Relaxed point defects in NaK2InSb2 (Ibam)

Each is one defect in a periodic cell, named by the atoms that it adds and removes. Nearby atoms may have rearranged, and its site needn't be the most stable one. Unless it was free, the lattice is the bulk crystal's, which may come from another functional.

One interstitial Sb atom (In8K16Na8Sb17, charge +3), relaxed in r2SCAN+rVV10:
49
Lattice="7.0552 0 -7.1491 -7.0552 0 -7.1491 0 16.0781 0" pbc="T T T"
In -0.064 8.052 -12.608
Na 0.122 16.025 -12.477
Sb 1.528 6.407 -10.828
Sb -1.693 9.611 -10.83
K -1.664 13.214 -10.78
K -1.858 5.276 -10.734
Sb 2.233 14.195 -10.742
K 1.738 2.831 -10.632
Sb -1.804 1.498 -10.538
K 1.511 10.637 -10.537
Na -3.633 7.98 -9.021
In -0.078 7.957 -8.998
Na 3.485 8.083 -9.046
In 3.701 16.068 -8.864
Na 0.118 15.875 -8.816
In -3.532 16.035 -8.815
K -1.774 10.651 -7.606
K -5.59 13.3 -7.385
Sb 5.428 6.365 -7.267
Sb -5.619 9.797 -7.3
K 1.772 5.316 -7.218
Sb -1.676 6.407 -7.155
Sb 1.507 9.658 -7.188
K 5.088 10.753 -7.163
Sb 2.017 1.573 -7.134
K -1.596 2.838 -7.11
K 5.412 2.787 -7.096
K -5.205 5.256 -7.102
Sb -5.003 1.699 -7.04
K 1.796 13.211 -6.98
Sb 5.151 14.41 -7.043
Sb -1.888 14.204 -6.896
Na -3.634 8.203 -5.459
Na 3.443 7.964 -5.443
In -0.166 8.149 -5.422
In -3.411 0.084 -5.295
In 3.612 16.069 -5.276
Sb -3.338 12.23 -5.226
Na 0.091 16.064 -5.241
K -1.937 5.259 -3.652
Sb 1.41 6.371 -3.688
Sb -1.774 10.095 -3.705
K 1.821 10.729 -3.658
Sb -1.873 1.695 -3.515
K 1.767 2.792 -3.546
Sb 2.087 14.398 -3.493
K -1.186 13.481 -3.071
In 0.06 7.92 -1.77
Na 0.101 0.131 -1.685

One interstitial Sb atom (In8K16Na8Sb17, charge -1), relaxed in r2SCAN+rVV10:
49
Lattice="7.0552 0 -7.1491 -7.0552 0 -7.1491 0 16.0781 0" pbc="T T T"
Na -0.009 0.015 -12.487
In 0.135 8.104 -12.478
Sb -1.944 1.745 -10.714
K 1.68 2.704 -10.716
K -1.964 5.344 -10.743
Sb 1.465 6.141 -10.697
Sb -1.652 9.682 -10.71
K -1.668 13.34 -10.678
Sb 1.985 14.455 -10.667
K 1.732 10.944 -10.402
In -0.108 7.932 -9.014
Na 3.421 7.96 -9.043
In -3.507 0.038 -8.934
In 3.55 0.031 -8.874
Na 0.009 0.08 -8.925
Na -3.879 8.314 -8.903
K -5.279 5.285 -7.281
Sb -1.644 6.208 -7.28
K 1.789 5.305 -7.172
Sb 5.54 6.496 -7.173
Sb 1.487 9.592 -7.236
K -1.8 10.85 -7.239
K 1.642 13.418 -7.188
Sb -5.091 1.675 -7.12
Sb 1.965 1.751 -7.13
K -1.679 2.732 -7.144
K 5.372 2.855 -7.108
K -5.33 13.353 -7.059
Sb -1.923 14.448 -7.143
Sb 5.068 14.38 -7.074
K 4.957 10.698 -6.945
Sb -4.933 9.892 -6.361
Na -3.54 7.571 -5.352
In -0.166 7.966 -5.448
Na 3.461 7.951 -5.35
In -3.488 0.002 -5.322
Na 0.005 0.028 -5.331
In 3.533 0.062 -5.345
K 2.158 11.066 -4.309
Sb -1.939 9.637 -3.911
K 1.674 2.743 -3.57
K -1.885 5.194 -3.57
Sb 1.467 6.294 -3.644
Sb 1.979 14.473 -3.582
Sb -1.933 1.683 -3.523
K -1.584 13.115 -3.367
In -0.277 8.079 -2.096
Na -0.004 16.046 -1.737
Sb 0.679 10.578 -1.512

Sb in place of one K atom (In8K15Na8Sb17, charge -2), relaxed in r2SCAN+rVV10:
48
Lattice="7.0552 0 -7.1491 -7.0552 0 -7.1491 0 16.0781 0" pbc="T T T"
In -0.011 8.011 -12.537
Na -0.054 15.99 -12.473
K 1.791 3.084 -11.248
K 1.786 10.725 -10.761
Sb -1.978 1.686 -10.744
Sb -1.674 9.741 -10.728
K -1.708 13.275 -10.724
Sb 1.946 14.332 -10.694
K -1.929 5.348 -10.584
Sb 1.496 6.472 -10.645
Na 0.037 0.086 -8.972
In -3.541 16.005 -8.971
In 3.504 0.014 -8.936
Na -3.625 7.927 -8.852
Na 3.463 8.119 -8.914
In -0.051 8.151 -8.919
Sb -5.17 1.422 -7.157
K -1.786 2.679 -7.155
K 5.47 2.828 -7.152
K 1.957 5.25 -7.158
Sb -3.987 5.306 -7.166
Sb -1.319 6.2 -7.151
Sb 5.412 6.396 -7.152
Sb -5.53 9.811 -7.152
Sb 1.538 9.888 -7.152
K 5.174 10.766 -7.152
K -5.388 13.357 -7.151
K 1.652 13.352 -7.151
Sb 5.045 14.345 -7.151
Sb -1.91 14.409 -7.151
Sb 1.992 1.713 -7.148
K -1.911 10.806 -7.149
Na -3.634 7.916 -5.463
In 3.505 0.009 -5.366
Na 3.466 8.12 -5.395
In -0.053 8.151 -5.382
Na 0.034 0.083 -5.33
In -3.543 16.01 -5.334
K -1.928 5.353 -3.72
Sb 1.501 6.47 -3.662
Sb -1.981 1.69 -3.562
Sb -1.677 9.737 -3.577
K -1.71 13.271 -3.576
Sb 1.943 14.328 -3.609
K 1.78 10.729 -3.543
K 1.791 3.067 -3.092
In -0.005 8.007 -1.766
Na -0.059 15.985 -1.833

Sb in place of one K atom (In8K15Na8Sb17, charge -1, atomic moments summing to 0.4 μB), relaxed in r2SCAN+rVV10:
48
Lattice="7.0552 0 -7.1491 -7.0552 0 -7.1491 0 16.0781 0" pbc="T T T"
Na 0.054 0.022 -12.494
In -0.098 7.995 -12.513
K 1.778 2.973 -10.939
K 1.753 10.741 -10.771
Sb -1.89 1.726 -10.744
Sb -1.716 9.723 -10.706
K -1.651 13.289 -10.728
Sb 2.02 14.398 -10.739
K -1.99 5.324 -10.628
Sb 1.417 6.419 -10.63
In -3.453 0.033 -8.97
Na 0.098 0.053 -8.973
In 3.601 0.04 -8.945
Na -3.707 7.84 -8.856
In -0.107 8.115 -8.919
Na 3.386 8.125 -8.93
Sb -5.012 1.745 -7.154
Sb 2.066 1.724 -7.155
K -1.497 2.67 -7.155
K 5.531 2.937 -7.157
Sb -4.234 4.717 -7.152
K 1.813 5.316 -7.153
Sb -1.589 6.268 -7.154
Sb 5.318 6.435 -7.151
Sb -5.57 9.717 -7.152
Sb 1.449 9.878 -7.152
K -1.969 10.793 -7.152
K 5.146 10.759 -7.154
K -5.322 13.303 -7.155
K 1.726 13.373 -7.154
Sb 5.169 14.407 -7.154
Sb -1.896 14.453 -7.158
In 3.601 0.039 -5.364
Na -3.706 7.84 -5.447
In -0.106 8.113 -5.385
Na 3.388 8.126 -5.374
In -3.451 0.033 -5.339
Na 0.097 0.046 -5.337
K -1.991 5.325 -3.678
Sb 1.419 6.418 -3.673
Sb -1.89 1.726 -3.564
Sb -1.716 9.72 -3.596
K -1.651 13.287 -3.581
Sb 2.019 14.398 -3.568
K 1.752 10.741 -3.532
K 1.777 2.97 -3.372
Na 0.051 0.022 -1.814
In -0.097 7.992 -1.789

Sb in place of one Na atom (In8K16Na7Sb17, charge -2), loosely relaxed in r2SCAN+rVV10:
48
Lattice="7.0552 0 -7.1491 -7.0552 0 -7.1491 0 16.0781 0" pbc="T T T"
In 0.062 8.031 -12.512
Sb -0.931 15.996 -12.546
K 1.588 2.54 -10.839
K -1.824 5.425 -10.708
Sb 1.616 6.308 -10.735
Sb -1.536 9.687 -10.715
K 1.873 10.891 -10.697
K -1.713 13.262 -10.746
Sb 2.01 14.42 -10.669
Sb -1.923 2.099 -10.425
Na -0.046 0.024 -9.067
In -3.433 0.13 -8.982
Na 3.531 8.049 -8.956
Na -3.522 8.029 -8.924
In 0.05 8.018 -8.92
In 3.623 15.958 -8.894
Sb 5.146 13.983 -7.476
Sb 1.952 1.642 -7.182
Sb -5.026 1.684 -7.202
K -5.174 5.197 -7.188
K 1.842 5.185 -7.18
Sb 5.509 6.383 -7.162
K 5.231 10.659 -7.166
K -1.837 10.835 -7.17
K 1.678 13.394 -7.186
Sb -1.956 14.395 -7.176
K 5.37 2.772 -7.084
Sb -1.553 6.332 -7.143
Sb 1.589 9.748 -7.142
Sb -5.449 9.753 -7.146
K -1.642 2.749 -7.01
K -5.455 13.53 -7.043
In -3.563 0.005 -5.358
Na -0.012 0.004 -5.361
Na -3.509 8.027 -5.368
In -0.009 8.049 -5.371
Na 3.525 8.047 -5.364
In 3.439 0.03 -5.328
K -1.643 13.335 -3.717
K -1.837 5.239 -3.557
Sb 1.576 6.356 -3.585
Sb -1.572 9.749 -3.598
Sb -1.948 1.692 -3.546
K 1.668 2.714 -3.529
K 1.829 10.883 -3.545
Sb 1.941 14.436 -3.532
In 0.024 8.064 -1.809
Na -0.032 16.07 -1.655

Sb in place of one Na atom (In8K16Na7Sb17, charge +1, atomic moments summing to 0.5 μB), relaxed in r2SCAN+rVV10:
48
Lattice="7.0552 0 -7.1491 -7.0552 0 -7.1491 0 16.0781 0" pbc="T T T"
Sb 0.003 -0.001 -12.524
In 0.001 8.038 -12.512
Sb -1.937 1.531 -10.691
K 1.668 2.78 -10.74
K -1.831 5.285 -10.734
Sb 1.565 6.342 -10.73
Sb -1.564 9.734 -10.73
K 1.835 10.79 -10.735
K -1.658 13.295 -10.741
Sb 1.942 14.547 -10.69
In 3.531 0.154 -8.941
Na -3.526 8.044 -8.939
In 0.001 8.039 -8.949
Na 3.528 8.03 -8.939
In -3.524 15.921 -8.941
Na 0.001 0 -8.822
Sb -5.108 1.537 -7.191
K 1.856 5.344 -7.155
Sb -1.573 6.356 -7.158
Sb 1.577 9.719 -7.158
K -1.85 10.73 -7.155
Sb 5.115 14.538 -7.191
Sb 1.941 1.763 -7.123
K -1.672 2.795 -7.144
K 5.392 2.784 -7.143
K -5.218 5.289 -7.142
Sb 5.489 6.345 -7.144
Sb -5.486 9.73 -7.144
K 5.222 10.787 -7.142
K -5.384 13.29 -7.143
K 1.681 13.279 -7.143
Sb -1.935 14.311 -7.123
In -3.398 -0.001 -5.366
Na 0.002 -0.002 -5.366
Na -3.532 8.033 -5.361
In 0.001 8.039 -5.364
Na 3.535 8.04 -5.362
In 3.405 16.076 -5.365
Sb -1.934 1.764 -3.609
K 1.682 2.797 -3.589
K -1.849 5.344 -3.571
Sb 1.576 6.359 -3.57
Sb -1.575 9.717 -3.569
K 1.853 10.731 -3.572
K -1.673 13.278 -3.589
Sb 1.938 14.314 -3.607
Na 0.001 0.002 -1.904
In 0.001 8.039 -1.777

Sb in place of one Na atom (In8K16Na7Sb17, charge -1, atomic moments summing to 0.5 μB), loosely relaxed in r2SCAN+rVV10:
48
Lattice="7.0552 0 -7.1491 -7.0552 0 -7.1491 0 16.0781 0" pbc="T T T"
Sb -0.687 0.204 -12.856
In 0.049 8.052 -12.496
K -1.589 13.441 -10.856
K 1.564 2.562 -10.786
K -1.823 5.317 -10.711
Sb 1.59 6.31 -10.727
Sb -1.538 9.736 -10.717
K 1.878 10.843 -10.691
Sb 2.025 14.357 -10.61
Sb -2.034 1.892 -10.411
Na -0.03 16.055 -8.993
Na -3.514 8.031 -8.93
In 0.025 8.031 -8.936
Na 3.527 8.032 -8.947
In -3.491 16.032 -8.889
In 3.571 16.011 -8.886
Sb 5.18 14.162 -7.382
K 5.243 2.933 -7.302
Sb 1.93 1.687 -7.166
K -5.209 5.186 -7.15
K 1.83 5.253 -7.16
K 5.236 10.71 -7.168
K -1.833 10.811 -7.179
Sb -5.172 1.503 -7.145
Sb -1.559 6.339 -7.146
Sb 5.508 6.412 -7.148
Sb 1.585 9.73 -7.143
Sb -5.45 9.753 -7.138
K 1.71 13.39 -7.122
Sb -1.931 14.325 -7.105
K -1.701 2.718 -7.021
K -5.434 13.452 -7.019
Na -3.519 8.027 -5.366
In 0.007 8.039 -5.364
Na 0 16.075 -5.361
In 3.52 0.174 -5.287
Na 3.534 8.055 -5.347
In -3.543 16 -5.3
K -1.628 13.276 -3.663
Sb -1.977 1.691 -3.561
K -1.841 5.285 -3.585
Sb 1.584 6.347 -3.574
Sb -1.556 9.716 -3.582
Sb 1.997 14.402 -3.589
K 1.62 2.73 -3.508
K 1.865 10.861 -3.539
Na -0.031 16.035 -1.86
In 0.04 8.059 -1.79

K in place of one Sb atom (In8K17Na8Sb15, charge +2), relaxed in r2SCAN+rVV10:
48
Lattice="7.0552 0 -7.1491 -7.0552 0 -7.1491 0 16.0781 0" pbc="T T T"
In 0.014 7.975 -12.794
Na -0.034 0.057 -12.42
Sb 1.533 6.391 -10.85
Sb -1.506 9.736 -10.894
K -1.816 5.194 -10.766
Sb -1.965 1.686 -10.695
K 1.695 2.744 -10.706
K -1.654 13.345 -10.708
Sb 1.965 14.382 -10.72
K 1.884 10.85 -10.465
Na -3.447 7.955 -9.109
In -0.003 8.031 -9.054
Na 3.537 7.894 -8.927
In -3.478 16.076 -8.935
Na -0.019 16.058 -8.921
In 3.532 16.064 -8.931
K -5.752 10.795 -7.753
K 1.746 5.198 -7.166
Sb 1.591 9.599 -7.197
K -1.561 10.831 -7.168
K 1.66 13.451 -7.188
Sb -5.079 1.617 -7.127
Sb 1.942 1.614 -7.123
K 5.37 2.592 -7.134
K -1.7 2.795 -7.14
K -5.221 5.145 -7.117
Sb 5.314 6.049 -7.118
Sb -1.605 6.536 -7.125
K 4.855 10.844 -7.124
K -5.435 13.985 -7.061
Sb -1.981 14.314 -7.127
Sb 5.11 14.38 -7.122
Na 3.536 7.894 -5.381
In -3.466 0.011 -5.313
In 0.042 8.052 -5.271
Na -0.013 16.038 -5.337
In 3.522 16.046 -5.317
Na -3.451 8.071 -5.202
K 1.997 10.94 -4.118
Sb -1.947 1.683 -3.558
K 1.69 2.724 -3.557
K -1.889 5.167 -3.577
Sb 1.526 6.331 -3.477
K -1.678 13.344 -3.545
Sb 1.954 14.355 -3.509
Sb -1.364 9.753 -3.33
Na -0.032 0.029 -1.826
In -0.123 7.747 -1.59

K in place of one Sb atom (In8K17Na8Sb15, charge +1, atomic moments summing to 0.4 μB), relaxed in r2SCAN+rVV10:
48
Lattice="7.0552 0 -7.1491 -7.0552 0 -7.1491 0 16.0781 0" pbc="T T T"
In -0.023 7.91 -12.866
Na -0.03 0.041 -12.415
Sb -1.464 9.703 -10.979
Sb 1.556 6.428 -10.904
K -1.826 5.234 -10.77
Sb -1.963 1.698 -10.695
K 1.703 2.78 -10.699
K -1.653 13.31 -10.695
Sb 1.977 14.394 -10.698
K 1.925 10.808 -10.551
In -0.01 8.02 -9.07
Na -3.448 8.074 -9.018
In -3.469 0.007 -8.929
Na 0.002 0.015 -8.917
Na 3.534 7.89 -8.945
In 3.532 16.076 -8.917
K -5.849 10.738 -7.75
K 1.739 5.194 -7.158
Sb 1.559 9.607 -7.204
K -1.632 10.868 -7.158
K 1.658 13.426 -7.184
Sb -5.082 1.615 -7.116
Sb 1.947 1.627 -7.109
K 5.369 2.576 -7.124
K -1.692 2.788 -7.132
K -5.22 5.152 -7.128
Sb 5.2 5.962 -7.137
Sb -1.571 6.474 -7.138
K 4.824 10.827 -7.138
Sb -1.929 14.389 -7.124
Sb 5.112 14.382 -7.116
K -5.367 13.907 -7.033
Na 3.528 7.879 -5.391
In -3.45 0.025 -5.302
In 0.025 8.036 -5.264
Na -3.476 8.198 -5.34
In 3.517 16.049 -5.311
Na 0.007 16.057 -5.322
K 2.026 10.877 -4.072
K -1.883 5.224 -3.58
K -1.683 13.303 -3.551
Sb -1.937 1.701 -3.542
K 1.694 2.765 -3.549
Sb 1.965 14.351 -3.51
Sb 1.551 6.374 -3.439
Sb -1.348 9.719 -3.293
Na -0.016 0.016 -1.809
In -0.133 7.718 -1.504

One interstitial Na atom (In16K32Na17Sb32, charge +1), relaxed in r2SCAN+rVV10:
97
Lattice="0 0 14.2981 -14.1105 0 7.1491 0 -16.0781 0" pbc="T T T"
In -3.527 0 1.794
K -1.84 -10.813 3.548
Sb -5.49 -9.789 3.531
K -1.698 -2.785 3.546
Sb -1.927 -14.425 3.584
K -5.36 -13.357 3.607
Sb -1.639 -6.395 3.602
K -5.196 -5.289 3.568
Sb -5.096 -1.707 3.57
In -7.01 -8.095 5.319
Na -3.527 -8.127 5.361
In -0.047 -8.095 5.401
Na -10.59 -8.009 5.38
Na -7.074 -0.077 5.373
In -3.526 -0.028 5.362
K -8.681 -5.391 6.859
K -12.675 -2.635 6.872
Sb -5.128 -14.425 7.137
K -1.695 -13.357 7.12
K -8.748 -13.308 7.143
Sb -8.626 -9.697 7.149
Sb -5.417 -6.394 7.118
Sb -12.15 -14.432 7.164
K -12.261 -10.803 7.166
K -5.216 -10.814 7.17
Sb -1.564 -9.788 7.192
Sb -12.504 -6.215 7.216
K -1.861 -5.287 7.159
K -5.357 -2.785 7.17
Sb -9.058 -1.813 7.162
Sb -1.957 -1.707 7.154
Na -0.023 -16.059 8.918
Na -3.505 -8.054 8.948
Na -10.582 -7.974 8.935
In -7.063 -7.987 8.919
Na -10.576 -3.977 8.941
In -10.584 -0.053 8.936
Na -14.1 -0.038 8.945
Na -7.064 -0.037 8.925
In -3.529 0 8.928
In -0.014 -8.062 8.972
In -14.1 -7.987 8.952
Sb -9.016 -14.431 10.707
Sb -1.978 -14.347 10.7
K -12.42 -13.308 10.733
K -5.387 -13.306 10.696
K -8.903 -10.803 10.7
Sb -12.539 -9.696 10.722
Sb -5.516 -9.681 10.716
Sb -1.553 -6.331 10.743
Sb -8.661 -6.215 10.654
K -5.181 -5.275 10.705
K -1.687 -2.757 10.702
Sb -12.107 -1.813 10.711
Sb -5.074 -1.669 10.74
K -1.846 -10.784 10.759
K -12.487 -5.389 11.014
K -8.486 -2.631 10.997
In -3.526 -16.033 12.511
Na -0.047 -16.014 12.467
Na -10.574 -8.007 12.491
In -7.077 -7.985 12.483
Na -3.526 -8.017 12.511
Na -14.092 -0.077 12.499
In -10.561 -0.035 12.512
Na -7.009 -16.014 12.554
Sb -8.628 -9.711 14.249
Sb -12.147 -14.414 14.258
Sb -5.078 -14.347 14.321
K -8.728 -13.317 14.314
K -1.671 -13.305 14.33
K -12.25 -10.795 14.283
K -5.208 -10.783 14.257
Sb -1.538 -9.682 14.305
Sb -12.568 -6.385 14.334
Sb -5.503 -6.33 14.277
K -8.927 -5.282 14.32
K -1.874 -5.276 14.322
K -12.427 -2.77 14.344
K -5.367 -2.757 14.313
Sb -8.99 -1.674 14.334
Sb -1.98 -1.669 14.281
In -7.039 -8.062 16.049
In -10.584 -16.06 16.084
Na -7.031 -16.06 16.104
Na -10.584 -8.064 16.085
Na -3.551 -8.054 16.072
Sb -8.599 -6.386 17.834
K -8.738 -2.771 17.821
Sb -12.175 -1.676 17.835
Sb -9.021 -14.415 17.91
K -12.44 -13.318 17.861
K -8.915 -10.796 17.879
Sb -12.537 -9.713 17.92
K -12.24 -5.282 17.854
In -14.09 -7.986 19.685
In -10.603 -0.036 19.658

In in place of one Na atom (In17K32Na15Sb32, charge +2), relaxed in r2SCAN+rVV10:
96
Lattice="0 0 14.2981 -14.1105 0 7.1491 0 -16.0781 0" pbc="T T T"
Na -3.522 -8.046 1.787
Sb -1.847 -14.481 3.443
K -5.369 -13.288 3.576
K -1.823 -10.769 3.556
Sb -5.478 -9.745 3.57
Sb -1.568 -6.364 3.573
K -5.198 -5.341 3.581
K -1.704 -2.84 3.591
Sb -5.124 -1.731 3.553
In -3.493 -0.111 5.347
Na -10.574 -8.062 5.359
In -7.052 -8.064 5.361
Na -3.52 -8.063 5.36
In -10.596 -0.093 5.376
Na -7.042 -0.018 5.36
Sb -5.003 -14.42 7.081
K -1.633 -13.275 7.147
K -5.194 -10.776 7.144
Sb -1.559 -9.728 7.147
Sb -12.527 -6.363 7.145
Sb -5.481 -6.367 7.144
K -8.901 -5.336 7.144
K -12.389 -2.837 7.116
K -8.726 -13.29 7.151
K -12.272 -10.764 7.158
Sb -8.62 -9.747 7.152
K -1.852 -5.344 7.152
K -5.354 -2.817 7.174
Sb -8.965 -1.724 7.159
Sb -1.931 -1.734 7.151
Sb -12.24 -14.466 7.281
In -14.101 -8.038 8.935
Na -10.569 -8.047 8.936
In -7.051 -8.038 8.936
Na -3.52 -8.048 8.936
In -14.098 -0.004 8.932
In -10.426 -0.001 8.932
Na -6.972 0 8.938
In -3.464 -0.002 8.934
Sb -12.245 -1.613 10.589
Sb -8.97 -14.351 10.707
Sb -1.929 -14.347 10.716
K -5.354 -13.262 10.7
K -8.9 -10.744 10.728
K -1.85 -10.739 10.72
Sb -12.529 -9.719 10.724
Sb -5.483 -9.715 10.728
Sb -1.56 -6.352 10.723
Sb -8.623 -6.331 10.717
K -12.274 -5.314 10.708
K -5.194 -5.303 10.724
K -8.727 -2.782 10.715
K -1.629 -2.803 10.718
K -12.395 -13.243 10.752
Sb -4.998 -1.661 10.794
Na -7.043 -16.059 12.51
In -10.601 -15.978 12.491
In -3.49 -15.962 12.525
In -14.104 -8.042 12.509
Na -10.574 -8.02 12.509
In -7.052 -8.016 12.509
Na -3.521 -8.019 12.511
Na -14.1 -0.016 12.564
Sb -9.095 -1.666 14.223
Sb -12.162 -14.356 14.295
Sb -5.126 -14.347 14.318
K -8.742 -13.26 14.314
K -1.701 -13.24 14.276
K -12.247 -10.744 14.295
K -5.198 -10.737 14.287
Sb -8.617 -9.715 14.294
Sb -1.567 -9.717 14.296
Sb -12.535 -6.352 14.295
Sb -5.477 -6.334 14.301
K -8.905 -5.306 14.3
K -1.822 -5.312 14.316
K -12.461 -2.809 14.307
K -5.362 -2.786 14.293
Sb -1.844 -1.604 14.421
In -14.1 -8.038 16.084
Na -10.575 -8.047 16.085
In -7.046 -8.038 16.084
Na -14.096 -0.003 16.083
In -10.624 -0.002 16.083
Na -7.126 -0.009 16.081
In -3.67 -0.002 16.084
K -8.743 -2.818 17.85
Sb -9.085 -14.415 17.935
K -12.458 -13.27 17.863
K -8.903 -10.773 17.869
Sb -12.537 -9.729 17.873
Sb -8.618 -6.365 17.873
K -12.247 -5.337 17.871
Sb -12.159 -1.724 17.875
Na -14.093 -16.066 19.604
In -14.104 -8.041 19.657

One interstitial K atom (In16K33Na16Sb32, charge +1), relaxed in r2SCAN+rVV10:
97
Lattice="0 0 14.2981 -14.1105 0 7.1491 0 -16.0781 0" pbc="T T T"
In -0.007 -8.02 1.804
In -3.53 0 1.795
Na -0.009 -0.031 1.808
Sb -5.477 -9.79 3.534
Sb -1.944 -14.408 3.581
K -5.358 -13.346 3.599
K -1.842 -10.815 3.555
Sb -1.636 -6.399 3.601
K -5.184 -5.287 3.559
K -1.695 -2.78 3.558
Sb -5.097 -1.704 3.572
In -7.004 -8.104 5.317
Na -3.525 -8.128 5.363
In -0.051 -8.104 5.406
Na -7.051 -0.026 5.354
In -3.527 -0.017 5.363
Na -0.008 -0.028 5.369
K -8.632 -5.372 6.793
K -12.671 -2.614 6.843
Sb -5.114 -14.409 7.143
K -1.7 -13.346 7.13
Sb -8.622 -9.707 7.147
Sb -5.417 -6.399 7.122
Sb -9.017 -1.734 7.104
Sb -12.153 -14.435 7.168
K -8.746 -13.321 7.15
K -12.27 -10.808 7.16
K -5.21 -10.815 7.164
Sb -1.575 -9.79 7.191
Sb -12.55 -6.286 7.163
K -1.869 -5.287 7.17
K -5.36 -2.78 7.161
Sb -1.958 -1.704 7.154
Na -0.021 -16.056 8.92
Na -10.583 -8.006 8.936
In -7.044 -8.02 8.92
K -10.583 -4.101 8.938
In -10.585 -0.06 8.936
Na -7.047 -0.031 8.916
In -3.529 0 8.929
Na -3.506 -8.055 8.951
In -0.023 -8.069 8.974
Sb -9.014 -14.435 10.705
Sb -1.978 -14.354 10.704
K -12.421 -13.32 10.728
K -5.383 -13.314 10.698
K -8.894 -10.807 10.707
Sb -12.542 -9.707 10.726
Sb -5.495 -9.71 10.717
Sb -8.615 -6.287 10.708
Sb -1.56 -6.336 10.738
K -5.172 -5.278 10.707
K -1.682 -2.76 10.702
Sb -5.076 -1.676 10.738
K -1.85 -10.799 10.756
Sb -12.149 -1.734 10.77
K -8.495 -2.612 11.026
K -12.533 -5.369 11.084
In -10.574 -16.072 12.536
In -3.527 -16.041 12.512
Na -0.045 -16.009 12.467
Na -10.57 -8.03 12.508
In -7.053 -8.022 12.498
Na -3.524 -8.022 12.511
In -0.003 -8.022 12.522
Na -7.011 -16.008 12.555
Sb -12.157 -14.381 14.285
Sb -5.078 -14.355 14.319
K -8.729 -13.315 14.318
K -1.674 -13.315 14.33
K -12.261 -10.794 14.291
K -5.202 -10.799 14.261
Sb -8.62 -9.731 14.265
Sb -1.558 -9.712 14.306
Sb -12.57 -6.392 14.345
Sb -5.495 -6.336 14.283
K -8.929 -5.284 14.332
K -1.884 -5.278 14.32
K -5.375 -2.758 14.316
Sb -8.999 -1.666 14.337
Sb -1.979 -1.676 14.285
K -12.434 -2.767 14.359
In -7.029 -8.07 16.049
Na -7.034 -16.057 16.103
In -10.584 -16.041 16.085
Na -10.581 -8.078 16.085
Na -3.549 -8.056 16.07
Sb -8.595 -6.392 17.826
K -12.235 -5.284 17.844
K -8.73 -2.767 17.808
Sb -12.166 -1.665 17.835
Sb -9.01 -14.38 17.885
K -12.438 -13.316 17.86
K -8.902 -10.793 17.877
Sb -12.542 -9.731 17.907
In -10.59 -16.072 19.636
Na -10.595 -8.03 19.663

Sb in place of one In atom (In15K32Na16Sb33, charge +2), relaxed in r2SCAN+rVV10:
96
Lattice="0 0 14.2981 -14.1105 0 7.1491 0 -16.0781 0" pbc="T T T"
Na -3.524 -8.044 1.786
In -0.011 -8.039 1.789
Na -0.054 -0.005 1.792
Sb -1.97 -14.394 3.565
K -5.354 -13.282 3.579
K -1.861 -10.761 3.58
Sb -5.483 -9.724 3.579
Sb -1.563 -6.336 3.571
K -5.205 -5.31 3.573
K -1.742 -2.795 3.558
Sb -5.124 -1.697 3.595
Na -7.042 -16.039 5.355
Na -0.014 -16.041 5.374
In -7.047 -8.034 5.359
Na -3.525 -8.023 5.364
In -0.011 -8.034 5.365
In -3.526 -0.008 5.364
K -8.654 -13.241 7.075
K -5.191 -10.759 7.142
Sb -8.622 -9.716 7.147
Sb -1.568 -9.725 7.149
Sb -12.542 -6.363 7.147
Sb -5.492 -6.336 7.149
K -12.506 -2.84 7.074
Sb -1.931 -1.699 7.132
Sb -12.081 -14.417 7.193
Sb -5.084 -14.394 7.161
K -1.699 -13.281 7.153
K -12.243 -10.717 7.168
K -8.921 -5.362 7.176
K -1.849 -5.311 7.159
K -5.312 -2.796 7.163
Sb -9.077 -1.661 7.181
Na -10.583 -8.043 8.937
In -7.04 -8.039 8.936
Na -3.529 -8.042 8.936
In -0.006 -8.039 8.938
Sb -10.581 -0.009 8.94
Na -6.997 -0.005 8.936
In -3.495 -0.004 8.938
Na -0.007 0.002 8.938
Sb -9.082 -14.415 10.686
Sb -1.93 -14.381 10.743
K -5.312 -13.284 10.715
K -1.848 -10.768 10.72
K -8.922 -10.716 10.702
Sb -12.543 -9.716 10.729
Sb -5.493 -9.742 10.724
Sb -8.622 -6.363 10.724
Sb -1.569 -6.352 10.725
K -12.243 -5.362 10.705
K -5.194 -5.319 10.728
K -1.696 -2.795 10.719
Sb -12.087 -1.661 10.695
Sb -5.086 -1.685 10.723
K -12.51 -13.242 10.807
K -8.659 -2.838 10.797
In -3.526 -16.066 12.513
Na -3.526 -8.053 12.51
Na -10.582 -8.035 12.515
In -7.047 -8.045 12.514
In -0.011 -8.045 12.508
Na -7.048 -0.028 12.516
Na -0.006 -0.029 12.509
In -10.584 -16.072 12.616
Sb -12.144 -14.37 14.308
Sb -5.126 -14.382 14.281
K -1.744 -13.285 14.314
K -5.205 -10.767 14.298
K -12.262 -10.738 14.298
Sb -8.624 -9.726 14.299
Sb -1.562 -9.744 14.3
Sb -12.542 -6.351 14.296
Sb -5.485 -6.354 14.297
K -8.905 -5.34 14.305
K -1.861 -5.319 14.298
K -5.357 -2.796 14.302
Sb -9.02 -1.705 14.299
Sb -1.966 -1.686 14.304
K -8.716 -13.253 14.387
K -12.452 -2.825 14.387
Na -7.048 -16.075 16.086
Na -10.586 -8.043 16.085
In -7.044 -8.038 16.088
In -10.583 -0.004 16.087
In -3.56 -0.004 16.086
K -12.449 -13.254 17.793
K -8.714 -2.824 17.782
Sb -9.022 -14.369 17.867
K -8.904 -10.739 17.871
Sb -12.541 -9.728 17.878
Sb -8.627 -6.352 17.873
K -12.262 -5.339 17.871
Sb -12.144 -1.706 17.874
In -10.581 -16.073 19.558
Na -10.582 -8.038 19.657
